Tetragonal Cs2MgPbTe4 from first principles

Cs2MgPbTe4 was modelled from Cs2MgSnTe4 (I-42m; itself a constructed crystal) by replacing Sn by Pb.

r2SCAN: meta-GGA DFT (our DFT code), gave the structure
G0W0@HSE06: many-body GW (VASP), at the r2SCAN geometry
PBEsol: plane-wave DFT (our DFT code), relaxed for itself

Computing times, on virtual CPUs of a shared AMD EPYC server
Method | k-points | One run
r2SCAN (our DFT code) | 4×4×4 | 72 s on 1 CPU
PBEsol (our DFT code) | 4×4×4 | 32 s on 1 CPU
TPSS (VASP) | 4×4×4 | not given
rMS-RPBEl (VASP) | 4×4×4 | not given
DD-r2SCANH (VASP) | 2×2×2 | not given
HSE06 (VASP) | 2×2×2 | not given
G0W0@HSE06 (VASP) | 2×2×2 | not given
evGW@r2SCAN (VASP) | 2×2×2 | not given
One run is the wall time to compute the 8-atom cell from scratch, at fixed geometry with those k-points, plus any analysis of its bands, orbitals and charges, which differs between methods. One run of DD-r2SCANH (VASP) leaves out the run for its permittivity. Semilocal runs correct the energies, forces and stresses of HSE06 (VASP) for a coarse k-mesh, and a single run's time leaves them out.

The G0W0@HSE06 gap is rough, as its basis and k-mesh aren't fully converged. Spin-orbit coupling is left out of the properties listed below, though the crystal holds Pb and Te.

The crystal is tetragonal (I-42m). Its primitive cell in extended XYZ format, in Å:
8
Lattice="-4.6438 4.6438 3.7844 4.6438 -4.6438 3.7844 4.6438 4.6438 -3.7844" pbc="T T T"
Mg 0 0 0
Pb 0 0 3.784
Te 1.524 1.524 5.681
Te -1.524 1.524 1.887
Te 3.119 3.119 1.897
Te 1.524 -1.524 1.887
Cs 4.644 0 0
Cs 0 4.644 0

Mg has 4 Te at 2.87 Å.

Property | Method and value
Band gap (eV) | r2SCAN gives 0.64, G0W0@HSE06 gives 1.53, PBEsol gives 0.25
Formation energy (eV/atom) | r2SCAN gives −0.879, PBEsol gives −0.672
Volume per atom (Å³) | r2SCAN gives 40.80, PBEsol gives 38.09
Bulk modulus (GPa) | PBEsol gives 16
Harmonic-mean electron mass (m_e) | r2SCAN gives 0.481
Harmonic-mean hole mass (m_e) | r2SCAN gives 0.59

In r2SCAN the gap is indirect; the valence edge is mainly Te p; the conduction edge is mainly Te p and Pb s. evGW@r2SCAN tends to overestimate gaps. The self-consistent evGW@r2SCAN in the program VASP gives a band gap of 1.57 eV. rMS-RPBEl in the program VASP disagrees on the harmonic-mean electron mass, giving 0.738 m_e.

At 0 K, r2SCAN finds no imaginary vibration at the zone centre.